Relaxed structures from a DFT study of EtI adsorbed on bare θ-TaN(0001), ending in Ta

They can include metastable forms and reference structures, such as a clean host or a free molecule. Learned potentials proposed many of the starting structures, and made any amorphous part.

A slab (C2H5IN36Ta48), relaxed in r2SCAN+rVV10 with the first 36 atoms held:
92
Lattice="10.1499 0 0 -5.0749 8.79 0 0 0 30" pbc="T T F"
Ta 0 0 5
Ta 5.075 0 5
Ta 2.537 1.465 5
Ta 7.612 1.465 5
Ta 0 2.93 5
Ta 5.075 2.93 5
Ta -2.537 4.395 5
Ta 2.537 4.395 5
Ta 0 5.86 5
Ta 5.075 5.86 5
Ta -2.537 7.325 5
Ta 2.537 7.325 5
N 3.383 0 6.44
N 8.458 0 6.44
N 0.846 1.465 6.44
N 5.921 1.465 6.44
N -1.692 2.93 6.44
N 3.383 2.93 6.44
N 0.846 4.395 6.44
N 5.921 4.395 6.44
N -1.692 5.86 6.44
N 3.383 5.86 6.44
N -4.229 7.325 6.44
N 0.846 7.325 6.44
Ta 0 0 7.88
Ta 5.075 0 7.88
Ta 2.537 1.465 7.88
Ta 7.612 1.465 7.88
Ta 0 2.93 7.88
Ta 5.075 2.93 7.88
Ta -2.537 4.395 7.88
Ta 2.537 4.395 7.88
Ta 0 5.86 7.88
Ta 5.075 5.86 7.88
Ta -2.537 7.325 7.88
Ta 2.537 7.325 7.88
N 0.845 1.464 9.322
N 5.919 1.462 9.322
N 3.382 2.93 9.321
N 8.457 2.928 9.322
N 0.844 4.396 9.322
N 5.92 4.394 9.322
N -1.691 5.86 9.323
N 3.383 5.859 9.322
N -4.227 7.324 9.322
N 0.844 7.324 9.326
N -1.691 8.789 9.323
N 3.383 8.789 9.322
Ta 0.002 0 10.768
Ta 2.538 1.465 10.767
Ta 7.611 1.462 10.768
Ta -0.002 2.929 10.766
Ta 5.073 2.93 10.767
Ta -2.537 4.395 10.767
Ta 2.537 4.398 10.767
Ta -0.001 5.861 10.775
Ta 5.077 5.86 10.767
Ta -2.534 7.325 10.771
Ta 2.535 7.325 10.771
Ta -0.001 8.788 10.775
N 3.376 0.002 12.185
N 0.842 1.468 12.176
N 5.919 1.467 12.181
N 3.379 2.935 12.175
N 8.455 2.922 12.175
N 0.845 4.388 12.18
N 5.918 4.39 12.176
N -1.698 5.858 12.185
N 3.388 5.859 12.176
N -4.22 7.323 12.184
N 0.843 7.324 12.197
N 3.387 8.788 12.177
Ta 2.516 1.489 13.639
Ta 7.607 1.454 13.646
Ta -0.009 2.934 13.642
Ta 5.066 2.924 13.644
Ta 2.533 4.4 13.644
Ta 7.594 4.37 13.641
Ta 5.087 5.859 13.644
Ta -2.545 7.326 13.648
Ta 2.583 7.322 13.642
Ta -5.067 8.787 13.646
Ta 5.066 0.029 13.66
Ta -0.004 5.826 13.661
I -0.26 7.303 16.015
H -3.046 7.453 16.36
H -2.416 5.023 16.79
C -2.299 7.151 17.101
C -2.458 5.75 17.608
H -2.188 7.923 17.86
H 6.712 5.635 18.083
H -1.694 5.486 18.341

A slab (C2H5IN36Ta48), relaxed in r2SCAN+rVV10 with the first 36 atoms held:
92
Lattice="10.1499 0 0 -5.0749 8.79 0 0 0 30" pbc="T T F"
Ta 0 0 5
Ta 5.075 0 5
Ta 2.537 1.465 5
Ta 7.612 1.465 5
Ta 0 2.93 5
Ta 5.075 2.93 5
Ta -2.537 4.395 5
Ta 2.537 4.395 5
Ta 0 5.86 5
Ta 5.075 5.86 5
Ta -2.537 7.325 5
Ta 2.537 7.325 5
N 3.383 0 6.44
N 8.458 0 6.44
N 0.846 1.465 6.44
N 5.921 1.465 6.44
N -1.692 2.93 6.44
N 3.383 2.93 6.44
N 0.846 4.395 6.44
N 5.921 4.395 6.44
N -1.692 5.86 6.44
N 3.383 5.86 6.44
N -4.229 7.325 6.44
N 0.846 7.325 6.44
Ta 0 0 7.88
Ta 5.075 0 7.88
Ta 2.537 1.465 7.88
Ta 7.612 1.465 7.88
Ta 0 2.93 7.88
Ta 5.075 2.93 7.88
Ta -2.537 4.395 7.88
Ta 2.537 4.395 7.88
Ta 0 5.86 7.88
Ta 5.075 5.86 7.88
Ta -2.537 7.325 7.88
Ta 2.537 7.325 7.88
N 8.458 0 9.322
N 0.845 1.464 9.322
N 5.92 1.464 9.322
N -1.693 2.931 9.322
N 3.382 2.928 9.321
N 0.846 4.394 9.322
N 5.92 4.395 9.323
N -1.693 5.86 9.323
N 3.385 5.859 9.322
N -4.229 7.323 9.326
N 0.846 7.324 9.321
N -1.693 8.787 9.322
Ta 2.535 1.463 10.768
Ta 7.611 1.467 10.767
Ta -0.001 2.932 10.768
Ta 5.074 2.931 10.767
Ta -2.539 4.398 10.771
Ta 2.538 4.393 10.766
Ta 0 5.861 10.767
Ta 5.076 5.86 10.775
Ta -2.539 7.323 10.775
Ta 2.54 7.326 10.767
Ta -5.074 8.788 10.771
Ta 0.001 8.788 10.767
N 3.386 -0.001 12.181
N 8.455 0.003 12.176
N 0.842 1.467 12.177
N 5.918 1.46 12.176
N 3.378 2.923 12.175
N 8.452 2.937 12.184
N 0.85 4.393 12.176
N 5.922 4.388 12.185
N -1.686 5.854 12.185
N 3.378 5.856 12.18
N 0.852 7.324 12.175
N 5.921 7.322 12.196
Ta 10.125 0.038 13.642
Ta 2.531 1.455 13.646
Ta 7.605 1.474 13.644
Ta -0.007 2.936 13.645
Ta 5.062 2.902 13.64
Ta -2.533 4.388 13.649
Ta 2.545 4.389 13.642
Ta 0.032 5.854 13.639
Ta 2.544 7.324 13.644
Ta -0.001 8.78 13.643
Ta 5.048 5.84 13.661
Ta -2.508 7.333 13.659
I 6.459 6.355 16.014
H -2.16 4.022 16.343
H 5.579 3.341 16.796
C 7.36 4.517 17.089
C 6.234 3.676 17.608
H -2.171 5.002 17.842
H 6.632 2.775 18.086
H 5.626 4.208 18.342

A slab (C2H5IN36Ta48), relaxed in r2SCAN+rVV10 with the first 36 atoms held:
92
Lattice="10.1499 0 0 -5.0749 8.79 0 0 0 30" pbc="T T F"
Ta 0 0 5
Ta 5.075 0 5
Ta 2.537 1.465 5
Ta 7.612 1.465 5
Ta 0 2.93 5
Ta 5.075 2.93 5
Ta -2.537 4.395 5
Ta 2.537 4.395 5
Ta 0 5.86 5
Ta 5.075 5.86 5
Ta -2.537 7.325 5
Ta 2.537 7.325 5
N 3.383 0 6.44
N 8.458 0 6.44
N 0.846 1.465 6.44
N 5.921 1.465 6.44
N -1.692 2.93 6.44
N 3.383 2.93 6.44
N 0.846 4.395 6.44
N 5.921 4.395 6.44
N -1.692 5.86 6.44
N 3.383 5.86 6.44
N -4.229 7.325 6.44
N 0.846 7.325 6.44
Ta 0 0 7.88
Ta 5.075 0 7.88
Ta 2.537 1.465 7.88
Ta 7.612 1.465 7.88
Ta 0 2.93 7.88
Ta 5.075 2.93 7.88
Ta -2.537 4.395 7.88
Ta 2.537 4.395 7.88
Ta 0 5.86 7.88
Ta 5.075 5.86 7.88
Ta -2.537 7.325 7.88
Ta 2.537 7.325 7.88
N 8.458 0 9.322
N 0.845 1.464 9.322
N 5.92 1.464 9.322
N 3.382 2.928 9.322
N 8.457 2.931 9.322
N 0.846 4.394 9.322
N 5.92 4.395 9.323
N -1.693 5.86 9.323
N 3.385 5.859 9.322
N 0.846 7.324 9.321
N 5.921 7.323 9.326
N -1.693 8.787 9.322
Ta 2.535 1.463 10.767
Ta 7.611 1.467 10.768
Ta -0.001 2.932 10.767
Ta 5.074 2.93 10.767
Ta -2.539 4.398 10.771
Ta 2.538 4.393 10.766
Ta 0 5.86 10.767
Ta 5.076 5.86 10.775
Ta -2.539 7.323 10.774
Ta 2.54 7.326 10.768
Ta -5.074 8.788 10.771
Ta 0.001 8.788 10.767
N 3.386 0 12.18
N 8.455 0.003 12.176
N 0.842 1.467 12.176
N 5.918 1.46 12.176
N 3.378 2.923 12.175
N 8.452 2.937 12.184
N 0.85 4.393 12.176
N 5.921 4.388 12.185
N -1.688 5.854 12.185
N 3.379 5.856 12.181
N 0.853 7.324 12.175
N 5.92 7.322 12.197
Ta 10.122 0.036 13.642
Ta 2.53 1.455 13.645
Ta 7.606 1.474 13.645
Ta -0.007 2.936 13.645
Ta 5.061 2.902 13.64
Ta -2.534 4.388 13.649
Ta 2.545 4.388 13.643
Ta 0.032 5.853 13.639
Ta 2.544 7.324 13.646
Ta -0.001 8.78 13.643
Ta 5.05 5.84 13.662
Ta -2.507 7.334 13.659
I -3.659 6.375 16.014
H 7.756 3.886 16.342
H -0.614 5.641 16.823
C -2.519 4.674 17.092
C -1.235 5.231 17.626
H 6.895 4.371 17.836
H -0.654 4.435 18.102
H -1.402 6.015 18.367

A slab (C2H5IN36Ta48), relaxed in r2SCAN+rVV10 with the first 36 atoms held:
92
Lattice="10.1499 0 0 -5.0749 8.79 0 0 0 30" pbc="T T F"
Ta 0 0 5
Ta 5.075 0 5
Ta 2.537 1.465 5
Ta 7.612 1.465 5
Ta 0 2.93 5
Ta 5.075 2.93 5
Ta -2.537 4.395 5
Ta 2.537 4.395 5
Ta 0 5.86 5
Ta 5.075 5.86 5
Ta -2.537 7.325 5
Ta 2.537 7.325 5
N 3.383 0 6.44
N 8.458 0 6.44
N 0.846 1.465 6.44
N 5.921 1.465 6.44
N -1.692 2.93 6.44
N 3.383 2.93 6.44
N 0.846 4.395 6.44
N 5.921 4.395 6.44
N -1.692 5.86 6.44
N 3.383 5.86 6.44
N -4.229 7.325 6.44
N 0.846 7.325 6.44
Ta 0 0 7.88
Ta 5.075 0 7.88
Ta 2.537 1.465 7.88
Ta 7.612 1.465 7.88
Ta 0 2.93 7.88
Ta 5.075 2.93 7.88
Ta -2.537 4.395 7.88
Ta 2.537 4.395 7.88
Ta 0 5.86 7.88
Ta 5.075 5.86 7.88
Ta -2.537 7.325 7.88
Ta 2.537 7.325 7.88
N 8.457 0 9.32
N 0.845 1.465 9.32
N 5.92 1.467 9.322
N 3.385 2.93 9.322
N 8.455 2.932 9.323
N 0.847 4.394 9.32
N 5.92 4.394 9.329
N -1.694 5.856 9.322
N 3.386 5.859 9.323
N 0.846 7.324 9.32
N 5.919 7.321 9.322
N -1.693 8.789 9.32
Ta 5.074 0 10.764
Ta 2.538 1.464 10.763
Ta 7.61 1.468 10.768
Ta 0 2.932 10.765
Ta 5.077 2.933 10.78
Ta 2.541 4.395 10.768
Ta 7.608 4.394 10.781
Ta 0 5.859 10.764
Ta 5.076 5.856 10.781
Ta -2.54 7.322 10.764
Ta 2.538 7.326 10.766
Ta 5.074 8.789 10.764
N 8.454 0.004 12.173
N 0.844 1.466 12.172
N 5.916 1.462 12.183
N -1.686 2.926 12.185
N 3.382 2.925 12.183
N 0.852 4.393 12.173
N 5.918 4.391 12.212
N -1.688 5.864 12.184
N 3.377 5.863 12.185
N -4.228 7.33 12.183
N 0.848 7.324 12.172
N -1.696 8.783 12.17
Ta -0.003 0.017 13.632
Ta 2.523 1.453 13.633
Ta 7.618 1.458 13.639
Ta -0.002 2.932 13.643
Ta 2.528 4.396 13.639
Ta 0.016 5.866 13.632
Ta -2.53 7.338 13.622
Ta 2.54 7.324 13.643
Ta -0.004 8.772 13.633
Ta 5.036 2.862 13.699
Ta -2.505 4.394 13.682
Ta 5.058 5.887 13.682
H 5.793 2.364 15.9
H 4.226 3.317 15.877
I 6.561 5.504 16.04
C 5.012 2.858 16.524
H 4.505 2.041 17.045
C 5.615 3.871 17.418
H 6.474 3.539 17.995
H 4.912 4.454 18.009

A slab (C2H5IN36Ta48), relaxed in r2SCAN+rVV10 with the first 36 atoms held:
92
Lattice="10.1499 0 0 -5.0749 8.79 0 0 0 30" pbc="T T F"
Ta 0 0 5
Ta 5.075 0 5
Ta 2.537 1.465 5
Ta 7.612 1.465 5
Ta 0 2.93 5
Ta 5.075 2.93 5
Ta -2.537 4.395 5
Ta 2.537 4.395 5
Ta 0 5.86 5
Ta 5.075 5.86 5
Ta -2.537 7.325 5
Ta 2.537 7.325 5
N 3.383 0 6.44
N 8.458 0 6.44
N 0.846 1.465 6.44
N 5.921 1.465 6.44
N -1.692 2.93 6.44
N 3.383 2.93 6.44
N 0.846 4.395 6.44
N 5.921 4.395 6.44
N -1.692 5.86 6.44
N 3.383 5.86 6.44
N -4.229 7.325 6.44
N 0.846 7.325 6.44
Ta 0 0 7.88
Ta 5.075 0 7.88
Ta 2.537 1.465 7.88
Ta 7.612 1.465 7.88
Ta 0 2.93 7.88
Ta 5.075 2.93 7.88
Ta -2.537 4.395 7.88
Ta 2.537 4.395 7.88
Ta 0 5.86 7.88
Ta 5.075 5.86 7.88
Ta -2.537 7.325 7.88
Ta 2.537 7.325 7.88
N 8.458 -0.001 9.322
N 0.844 1.464 9.321
N 5.92 1.466 9.318
N -1.694 2.933 9.322
N 3.383 2.931 9.321
N 0.845 4.397 9.323
N 5.922 4.396 9.328
N -1.692 5.858 9.329
N 3.386 5.859 9.323
N 0.844 7.321 9.325
N 5.922 7.321 9.324
N -1.694 8.785 9.322
Ta 2.536 1.462 10.76
Ta 7.612 1.468 10.759
Ta 0 2.933 10.764
Ta 5.076 2.935 10.766
Ta 2.538 4.398 10.766
Ta 7.611 4.392 10.782
Ta -0.002 5.858 10.776
Ta 5.08 5.857 10.779
Ta -2.538 7.321 10.777
Ta 2.536 7.324 10.766
Ta -0.003 8.789 10.76
Ta 5.075 8.786 10.764
N 0.839 1.462 12.176
N 5.929 1.477 12.159
N -1.681 2.915 12.172
N 3.365 2.927 12.169
N 0.848 4.392 12.188
N 5.904 4.393 12.212
N -1.686 5.849 12.212
N 3.376 5.863 12.181
N -4.229 7.323 12.194
N 0.842 7.322 12.193
N -1.699 8.786 12.18
N 3.384 8.789 12.172
Ta 5.11 0.059 13.605
Ta 7.628 1.447 13.63
Ta 2.529 1.477 13.631
Ta 0.005 2.889 13.629
Ta 5.018 2.855 13.643
Ta 2.508 4.386 13.63
Ta 2.572 7.345 13.641
Ta -5.063 8.777 13.642
Ta 7.624 4.351 13.694
Ta -0.007 5.886 13.704
Ta 5.024 5.911 13.661
Ta -2.511 7.342 13.675
H -0.716 7.523 14.655
C -1.734 5.75 15.131
H -2.44 6.551 15.566
H 0.416 5.46 15.709
I 5.681 4.272 15.915
C -0.644 5.586 16.159
H -0.73 4.647 16.709
H -0.553 6.435 16.839

A slab (C2H5IN36Ta48), relaxed in rev-vdW-DF2 with the first 36 atoms held:
92
Lattice="10.1844 0 0 -5.0922 8.8199 0 0 0 30.102" pbc="T T F"
Ta 0 0 5.017
Ta 5.092 0 5.017
Ta 2.546 1.47 5.017
Ta 7.638 1.47 5.017
Ta 0 2.94 5.017
Ta 5.092 2.94 5.017
Ta -2.546 4.41 5.017
Ta 2.546 4.41 5.017
Ta 0 5.88 5.017
Ta 5.092 5.88 5.017
Ta -2.546 7.35 5.017
Ta 2.546 7.35 5.017
N 3.394 0 6.462
N 8.487 0 6.462
N 0.849 1.47 6.462
N 5.941 1.47 6.462
N -1.698 2.94 6.462
N 3.395 2.94 6.462
N 0.849 4.41 6.462
N 5.941 4.41 6.462
N -1.698 5.88 6.462
N 3.394 5.88 6.462
N -4.243 7.35 6.462
N 0.849 7.35 6.462
Ta 0 0 7.907
Ta 5.092 0 7.907
Ta 2.546 1.47 7.907
Ta 7.638 1.47 7.907
Ta 0 2.94 7.907
Ta 5.092 2.94 7.907
Ta -2.546 4.41 7.907
Ta 2.546 4.41 7.907
Ta 0 5.88 7.907
Ta 5.092 5.88 7.907
Ta -2.546 7.35 7.907
Ta 2.546 7.35 7.907
N 8.487 -0.001 9.354
N 0.848 1.469 9.354
N 5.939 1.467 9.355
N 3.394 2.94 9.353
N 8.486 2.938 9.354
N 0.847 4.412 9.354
N 5.941 4.409 9.354
N -1.697 5.88 9.355
N 3.395 5.88 9.354
N -4.242 7.349 9.354
N 0.847 7.349 9.358
N -1.696 8.819 9.355
Ta 0.002 0 10.804
Ta 2.546 1.471 10.803
Ta 7.637 1.467 10.804
Ta -0.002 2.94 10.803
Ta 5.091 2.94 10.803
Ta -2.546 4.409 10.804
Ta 2.546 4.412 10.803
Ta -0.001 5.881 10.81
Ta 5.094 5.88 10.803
Ta -2.542 7.35 10.806
Ta 2.544 7.35 10.807
Ta -0.001 8.818 10.811
N 3.388 0.002 12.228
N 0.845 1.473 12.218
N 5.938 1.471 12.223
N 3.391 2.946 12.217
N 8.484 2.932 12.217
N 0.847 4.405 12.222
N 5.938 4.406 12.218
N -1.703 5.878 12.228
N 3.399 5.878 12.218
N -4.233 7.349 12.225
N 0.845 7.349 12.241
N 3.399 8.819 12.219
Ta 0.008 0 13.689
Ta 5.084 0.031 13.704
Ta 2.527 1.491 13.682
Ta 7.635 1.458 13.688
Ta -0.009 2.943 13.685
Ta 5.083 2.936 13.686
Ta 2.545 4.417 13.686
Ta 7.621 4.387 13.684
Ta -0.004 5.845 13.704
Ta 5.103 5.877 13.688
Ta 2.587 7.348 13.685
Ta -2.559 7.352 13.688
I -0.245 7.328 16.074
H -3.053 7.486 16.445
H -2.455 5.044 16.881
C -2.305 7.179 17.194
C -2.465 5.777 17.706
H -2.176 7.96 17.954
H 6.746 5.671 18.216
H -1.679 5.5 18.425

A slab (C2H5IN36Ta48), relaxed in vdW-DF2 with the first 36 atoms held:
92
Lattice="10.427 0 0 -5.2135 9.03 0 0 0 30.819" pbc="T T F"
Ta 0 0 5.137
Ta 5.214 0 5.137
Ta 2.606 1.505 5.137
Ta 7.82 1.505 5.137
Ta 0 3.01 5.137
Ta 5.214 3.01 5.137
Ta -2.606 4.515 5.137
Ta 2.606 4.515 5.137
Ta 0 6.02 5.137
Ta 5.213 6.02 5.137
Ta -2.606 7.525 5.137
Ta 2.606 7.525 5.137
N 3.475 0 6.616
N 8.689 0 6.616
N 0.869 1.505 6.616
N 6.083 1.505 6.616
N -1.738 3.01 6.616
N 3.475 3.01 6.616
N 0.869 4.515 6.616
N 6.083 4.515 6.616
N -1.738 6.02 6.616
N 3.475 6.02 6.616
N -4.345 7.525 6.616
N 0.869 7.525 6.616
Ta 0 0 8.095
Ta 5.214 0 8.095
Ta 2.606 1.505 8.095
Ta 7.82 1.505 8.095
Ta 0 3.01 8.095
Ta 5.214 3.01 8.095
Ta -2.606 4.515 8.095
Ta 2.606 4.515 8.095
Ta 0 6.02 8.095
Ta 5.213 6.02 8.095
Ta -2.606 7.525 8.095
Ta 2.606 7.525 8.095
N 8.688 -0.001 9.576
N 0.868 1.504 9.576
N 6.081 1.502 9.577
N 3.475 3.01 9.575
N 8.688 3.008 9.576
N 0.867 4.517 9.577
N 6.082 4.514 9.576
N -1.737 6.02 9.577
N 3.475 6.019 9.576
N -4.343 7.524 9.576
N 0.867 7.524 9.581
N -1.736 9.029 9.577
Ta 0.002 0.001 11.061
Ta 2.607 1.507 11.061
Ta 7.818 1.502 11.062
Ta -0.003 3.01 11.061
Ta 5.211 3.01 11.061
Ta -2.606 4.514 11.062
Ta 2.606 4.518 11.062
Ta -0.001 6.023 11.072
Ta 5.216 6.02 11.061
Ta -2.601 7.525 11.064
Ta 2.604 7.525 11.066
Ta -0.001 9.027 11.072
N 3.471 0.003 12.509
N 0.866 1.508 12.5
N 6.076 1.502 12.509
N 3.471 3.015 12.499
N 8.685 3.002 12.499
N 0.863 4.514 12.509
N 6.08 4.51 12.5
N -1.742 6.015 12.51
N 3.481 6.019 12.499
N -4.332 7.523 12.504
N 0.865 7.524 12.527
N 3.48 9.027 12.499
Ta 0.009 0.001 14.021
Ta 5.203 0.038 14.05
Ta 2.587 1.524 14.015
Ta 7.82 1.495 14.02
Ta -0.009 3.016 14.017
Ta 5.204 3.002 14.018
Ta 2.607 4.517 14.018
Ta 7.802 4.494 14.016
Ta 5.225 6.014 14.02
Ta -2.637 7.526 14.013
Ta 2.663 7.522 14.013
Ta -0.007 5.979 14.052
I -0.075 7.506 16.536
H -2.886 7.833 17.234
H -2.527 5.311 17.409
C -2.151 7.387 17.9
C -2.397 5.95 18.287
H -1.863 8.059 18.704
H -1.587 5.543 18.896
H -3.322 5.873 18.875

A slab (C2H5IN36Ta48), relaxed in rev-vdW-DF2 with the first 36 atoms held:
92
Lattice="10.1844 0 0 -5.0922 8.8199 0 0 0 30.102" pbc="T T F"
Ta 0 0 5.017
Ta 5.092 0 5.017
Ta 2.546 1.47 5.017
Ta 7.638 1.47 5.017
Ta 0 2.94 5.017
Ta 5.092 2.94 5.017
Ta -2.546 4.41 5.017
Ta 2.546 4.41 5.017
Ta 0 5.88 5.017
Ta 5.092 5.88 5.017
Ta -2.546 7.35 5.017
Ta 2.546 7.35 5.017
N 3.394 0 6.462
N 8.487 0 6.462
N 0.849 1.47 6.462
N 5.941 1.47 6.462
N -1.698 2.94 6.462
N 3.395 2.94 6.462
N 0.849 4.41 6.462
N 5.941 4.41 6.462
N -1.698 5.88 6.462
N 3.394 5.88 6.462
N -4.243 7.35 6.462
N 0.849 7.35 6.462
Ta 0 0 7.907
Ta 5.092 0 7.907
Ta 2.546 1.47 7.907
Ta 7.638 1.47 7.907
Ta 0 2.94 7.907
Ta 5.092 2.94 7.907
Ta -2.546 4.41 7.907
Ta 2.546 4.41 7.907
Ta 0 5.88 7.907
Ta 5.092 5.88 7.907
Ta -2.546 7.35 7.907
Ta 2.546 7.35 7.907
N 8.485 0.004 9.357
N 0.849 1.472 9.357
N 5.941 1.47 9.362
N 3.398 2.939 9.357
N 8.485 2.938 9.359
N 0.85 4.407 9.354
N 5.941 4.406 9.357
N -1.701 5.878 9.356
N 3.397 5.881 9.355
N -4.244 7.351 9.356
N 0.848 7.352 9.352
N -1.698 8.819 9.355
Ta 0 0.006 10.804
Ta 5.088 -0.001 10.804
Ta 2.548 1.47 10.803
Ta 7.633 1.472 10.817
Ta 0.002 2.94 10.805
Ta 5.093 2.936 10.815
Ta 2.549 4.412 10.801
Ta 7.636 4.405 10.806
Ta 0 5.878 10.79
Ta 5.094 5.882 10.801
Ta -2.548 7.346 10.804
Ta 2.545 7.353 10.798
N 0.853 1.473 12.231
N -1.68 2.939 12.243
N 3.385 2.936 12.233
N 0.86 4.409 12.22
N 5.929 4.41 12.232
N -1.689 5.878 12.232
N 3.394 5.894 12.224
N 0.851 7.349 12.212
N -4.247 7.361 12.23
N -1.711 8.816 12.232
N 3.394 8.816 12.234
N 5.935 1.46 12.254
Ta 7.669 1.435 13.727
Ta 2.52 1.473 13.683
Ta 0.004 2.941 13.71
Ta 5.059 2.966 13.716
Ta -2.516 4.433 13.681
Ta 2.538 4.397 13.688
Ta 0.048 5.9 13.652
Ta 5.081 5.898 13.672
Ta 2.561 7.331 13.678
Ta -2.559 7.367 13.7
Ta -0.041 8.771 13.687
Ta 5.087 8.806 13.693
H 5.938 4.439 14.795
C -1.404 5.401 15.465
C -1.404 3.882 15.563
H -0.324 5.746 15.67
H -0.343 3.53 15.777
I 5.884 1.37 15.97
H -2.005 5.966 16.197
H 8.15 3.421 16.336

A slab (C2H5IN36Ta48), relaxed in vdW-DF2 with the first 36 atoms held:
92
Lattice="10.427 0 0 -5.2135 9.03 0 0 0 30.819" pbc="T T F"
Ta 0 0 5.137
Ta 5.214 0 5.137
Ta 2.606 1.505 5.137
Ta 7.82 1.505 5.137
Ta 0 3.01 5.137
Ta 5.214 3.01 5.137
Ta -2.606 4.515 5.137
Ta 2.606 4.515 5.137
Ta 0 6.02 5.137
Ta 5.213 6.02 5.137
Ta -2.606 7.525 5.137
Ta 2.606 7.525 5.137
N 3.475 0 6.616
N 8.689 0 6.616
N 0.869 1.505 6.616
N 6.083 1.505 6.616
N -1.738 3.01 6.616
N 3.475 3.01 6.616
N 0.869 4.515 6.616
N 6.083 4.515 6.616
N -1.738 6.02 6.616
N 3.475 6.02 6.616
N -4.345 7.525 6.616
N 0.869 7.525 6.616
Ta 0 0 8.095
Ta 5.214 0 8.095
Ta 2.606 1.505 8.095
Ta 7.82 1.505 8.095
Ta 0 3.01 8.095
Ta 5.214 3.01 8.095
Ta -2.606 4.515 8.095
Ta 2.606 4.515 8.095
Ta 0 6.02 8.095
Ta 5.213 6.02 8.095
Ta -2.606 7.525 8.095
Ta 2.606 7.525 8.095
N 8.686 0.004 9.579
N 0.869 1.507 9.578
N 6.082 1.505 9.586
N 3.48 3.009 9.579
N 8.686 3.008 9.583
N 0.869 4.513 9.576
N 6.084 4.511 9.581
N -1.741 6.016 9.579
N 3.477 6.021 9.576
N -4.345 7.525 9.578
N 0.867 7.526 9.575
N -1.738 9.028 9.577
Ta -0.001 0.007 11.059
Ta 2.61 1.506 11.058
Ta 7.813 1.508 11.077
Ta 0.001 3.011 11.063
Ta 5.216 3.005 11.076
Ta 2.611 4.518 11.058
Ta 7.818 4.509 11.069
Ta -0.001 6.016 11.052
Ta 5.216 6.021 11.059
Ta -2.609 7.518 11.06
Ta 2.604 7.528 11.055
Ta -0.004 9.028 11.064
N 0.873 1.512 12.511
N 6.075 1.492 12.541
N -1.721 3.01 12.535
N 3.472 3.008 12.517
N 0.882 4.514 12.505
N 6.074 4.514 12.523
N -1.729 6.009 12.522
N 3.477 6.036 12.504
N -4.352 7.538 12.509
N 0.863 7.516 12.501
N -1.751 9.023 12.512
N 3.472 9.028 12.517
Ta 2.575 1.514 14.008
Ta 0.014 2.999 14.035
Ta -2.56 4.538 14.031
Ta 2.596 4.501 14.015
Ta 0.046 6.042 13.997
Ta 5.205 6.04 14.002
Ta 2.622 7.493 14.004
Ta -2.631 7.571 14.02
Ta -0.051 8.972 14.028
Ta 5.204 9.013 14.02
Ta 7.854 1.453 14.06
Ta 5.177 3.043 14.055
H 6.068 4.555 15.126
C -1.408 5.429 15.906
C -1.428 3.922 15.974
H -0.356 5.792 16.085
H -0.397 3.529 16.166
I 6.029 1.392 16.406
H -2.033 5.981 16.61
H 8.347 3.455 16.709
